Relaxed surfaces of BeAu2O4 (P4/nmm)

Miller indices refer to the conventional cell with roughly a = 6.8 Å, c = 3.6 Å. A slab's termination, or an adsorbate's site, needn't be the most stable one. Unless it was free, the lattice is the bulk crystal's, which may come from another functional.

A (001) slab (12 Au, 6 Be and 24 O atoms), relaxed in r2SCAN+rVV10:
42
Lattice="6.6763 0 0 0 6.6763 0 0 0 25.5855" pbc="T T F"
O 3.638 1.669 7.843
O 6.376 1.669 7.843
O 1.669 3.637 7.921
O 1.669 6.377 7.921
Be 1.669 5.007 8.658
Au 3.361 0.111 8.92
Au 6.653 0.111 8.92
Au 3.361 3.227 8.92
Au 6.653 3.227 8.92
O 0.438 5.007 9.848
O 2.9 5.007 9.848
O 5.007 0.329 10.005
O 5.007 3.009 10.005
Be 5.007 1.669 10.881
Be 1.669 5.007 10.929
O 3.632 1.669 11.748
O 6.383 1.669 11.748
O 1.669 3.632 11.743
O 1.669 6.383 11.743
Au 0 0 12.793
Au 3.338 0 12.793
Au 0 3.338 12.793
Au 3.338 3.338 12.793
O 5.007 0.294 13.842
O 5.007 3.045 13.842
O 0.293 5.007 13.837
O 3.045 5.007 13.837
Be 5.007 1.669 14.657
Be 1.669 5.007 14.704
O 1.669 3.668 15.581
O 1.669 6.347 15.581
O 3.776 1.669 15.737
O 6.238 1.669 15.737
Au 0.023 3.449 16.665
Au 3.315 3.449 16.665
Au 0.023 6.565 16.665
Au 3.315 6.565 16.665
Be 5.007 1.669 16.927
O 5.007 0.299 17.664
O 5.007 3.039 17.664
O 0.3 5.007 17.743
O 3.038 5.007 17.743

A (001) slab (20 Au, 10 Be and 40 O atoms), relaxed in r2SCAN+rVV10 with the first 24 atoms held:
70
Lattice="6.6763 0 0 0 6.6763 0 0 0 33.1625" pbc="T T F"
O 5.007 0.291 13.841
O 5.007 3.048 13.841
O 0.291 5.007 13.841
O 3.048 5.007 13.841
Be 5.007 1.669 14.687
Be 1.669 5.007 14.687
O 3.629 1.669 15.533
O 6.386 1.669 15.533
O 1.669 3.629 15.533
O 1.669 6.386 15.533
Au 0 0 16.581
Au 3.338 0 16.581
Au 0 3.338 16.581
Au 3.338 3.338 16.581
O 5.007 0.291 17.63
O 5.007 3.048 17.63
O 0.291 5.007 17.63
O 3.048 5.007 17.63
Be 5.007 1.669 18.476
Be 1.669 5.007 18.476
O 3.629 1.669 19.321
O 6.386 1.669 19.321
O 1.669 3.629 19.321
O 1.669 6.386 19.321
O 3.639 1.669 7.841
O 6.376 1.669 7.841
O 1.669 3.637 7.92
O 1.669 6.377 7.92
Be 1.669 5.007 8.658
Au 3.361 0.112 8.919
Au 6.653 0.112 8.919
Au 3.361 3.227 8.919
Au 6.653 3.227 8.919
O 0.438 5.007 9.846
O 2.9 5.007 9.846
O 5.007 0.33 10.003
O 5.007 3.008 10.003
Be 5.007 1.669 10.879
Be 1.669 5.007 10.928
O 3.631 1.669 11.747
O 6.383 1.669 11.747
O 1.669 3.632 11.744
O 1.669 6.383 11.744
Au 3.339 0.001 12.793
Au 6.675 0.001 12.793
Au 3.339 3.337 12.793
Au 6.675 3.337 12.793
Au 0.001 3.34 20.37
Au 3.337 3.34 20.37
Au 0.001 6.675 20.37
Au 3.337 6.675 20.37
O 5.007 0.293 21.419
O 5.007 3.045 21.419
O 0.293 5.007 21.415
O 3.045 5.007 21.415
Be 5.007 1.669 22.234
Be 1.669 5.007 22.284
O 1.669 3.668 23.159
O 1.669 6.347 23.159
O 3.776 1.669 23.316
O 6.238 1.669 23.316
Au 0.023 3.45 24.244
Au 3.315 3.45 24.244
Au 0.023 6.565 24.244
Au 3.315 6.565 24.244
Be 5.007 1.669 24.504
O 5.007 0.299 25.242
O 5.007 3.039 25.242
O 0.301 5.007 25.321
O 3.037 5.007 25.321
